Relaxed surfaces of NaSbSSe (Cc)

Miller indices refer to the conventional cell with roughly a = 13.1 Å, b = 6.0 Å, c = 5.9 Å, beta = 114.1°. A slab's termination, or an adsorbate's site, needn't be the most stable one. Unless it was free, the lattice is the bulk crystal's, which may come from another functional.

A (100) slab (6 Na, 6 S, 6 Sb and 6 Se atoms), relaxed in r2SCAN+rVV10 with the first 8 atoms held:
24
Lattice="5.8613 0 0 0 5.9778 0 0 0 29.8101" pbc="T T F"
Na 2.503 1.451 13.389
Na 5.434 4.527 13.389
Se 5.432 1.543 13.584
Se 2.501 4.434 13.584
Sb 5.556 1.662 16.083
Sb 2.625 4.316 16.083
S 2.208 1.858 16.421
S 5.139 4.12 16.421
Na 2.721 1.527 7.625
Se 5.655 1.46 7.643
Se 2.724 4.518 7.643
Na 5.651 4.451 7.625
Sb 5.753 1.333 10.165
Sb 2.822 4.645 10.165
S 2.415 1.155 10.473
S 5.345 4.823 10.473
Na 2.236 1.53 19.375
Na 5.166 4.448 19.375
Se 5.16 1.459 19.462
Se 2.23 4.519 19.462
Sb 5.322 1.309 21.972
Sb 2.392 4.669 21.972
S 1.957 1.144 22.283
S 4.888 4.834 22.283

A (010) slab (8 Na, 8 S, 8 Sb and 8 Se atoms), relaxed in r2SCAN+rVV10:
32
Lattice="5.8613 0 0 0.4978 11.9587 0 0 0 26.8625" pbc="T T F"
Se 2.766 2.85 7.539
Sb 2.907 0.363 7.705
Na 5.692 2.864 7.746
S 5.388 0.037 7.922
Se 5.924 8.706 10.19
S 2.954 11.894 10.157
Sb 5.799 0.239 10.378
Na 2.996 8.945 10.363
Sb 6.054 6.241 10.508
Se 5.685 2.736 10.628
Na 2.757 2.991 10.571
S 2.698 5.95 10.724
S 5.617 5.977 12.988
Sb 3.108 6.318 13.176
Se 2.995 8.828 13.267
Na 5.926 9.009 13.252
Se 2.746 2.849 13.595
Na 5.677 3.03 13.61
Sb 2.859 0.339 13.687
S 5.866 11.956 13.875
S 2.947 11.93 16.139
Se 5.934 8.715 16.234
Na 3.006 8.971 16.292
Sb 5.805 0.262 16.355
Na 2.748 2.966 16.499
Sb 6.048 6.219 16.484
Se 5.675 2.726 16.673
S 2.705 5.915 16.706
S 5.636 6.016 18.941
Na 5.941 8.843 19.116
Sb 3.156 6.343 19.158
Se 3.015 8.829 19.324

A (110) slab (6 Na, 6 S, 6 Sb and 6 Se atoms), relaxed in r2SCAN+rVV10 with the first 8 atoms held:
24
Lattice="5.8613 0 0 -2.6817 6.6848 0 0 0 29.2811" pbc="T T F"
Na 2.503 0.647 12.757
Se 5.432 0.514 12.927
Sb 2.874 5.017 14.15
S -0.473 4.802 14.476
Se 2.501 1.807 15.513
Na -0.427 2.023 15.508
S 2.457 5.814 16.5
Sb -0.057 6.204 16.524
Se 2.76 4.47 7.477
Na -0.177 4.532 7.632
Sb 2.855 2.346 8.794
S -0.509 2.111 9.143
Se -0.197 5.791 10.211
Na 2.737 6.004 10.155
S 2.435 3.139 11.152
Sb -0.079 3.489 11.226
Se -0.424 3.195 18.211
Na 2.506 3.349 18.162
Sb -0.313 1.031 19.508
S 2.205 0.8 19.805
Na -0.441 4.668 20.739
Se 2.485 4.529 20.973
S -0.704 1.908 21.795
Sb 2.666 2.212 21.867

A (310) slab (8 Na, 8 S, 8 Sb and 8 Se atoms), relaxed in r2SCAN+rVV10 with the first 12 atoms held:
32
Lattice="5.8613 0 0 -2.6817 10.7775 0 0 0 28.7723" pbc="T T F"
Na -0.427 2.107 12.433
Se 2.501 1.922 12.544
Sb 2.874 9.007 13.084
S -0.473 8.983 13.474
Na 2.503 4.522 14.043
Se -0.43 4.491 14.256
Sb 2.625 0.438 14.557
S 5.139 0.087 14.729
Na -0.427 7.081 15.749
Se 2.501 6.896 15.86
Sb -0.305 3.203 16.401
S 2.208 3.178 16.791
Se 2.765 5.223 7.57
Na -0.169 5.364 7.673
Se -0.179 7.743 9.287
Na 2.749 7.775 9.269
Sb 2.86 3.995 9.756
S -0.504 3.994 10.156
Na -0.173 10.261 10.899
Se 2.762 10.28 10.906
Sb -0.082 6.209 11.297
S 2.431 5.849 11.417
Na 2.494 9.567 17.414
Se -0.441 9.482 17.469
Sb 2.671 5.421 17.877
S -0.703 5.082 17.992
Na 2.243 1.205 19.001
Se 5.17 1.249 19.233
Sb -0.282 8.232 19.663
S 2.21 8.21 19.998
Sb 2.652 10.411 21.132
S -0.714 10.104 21.235
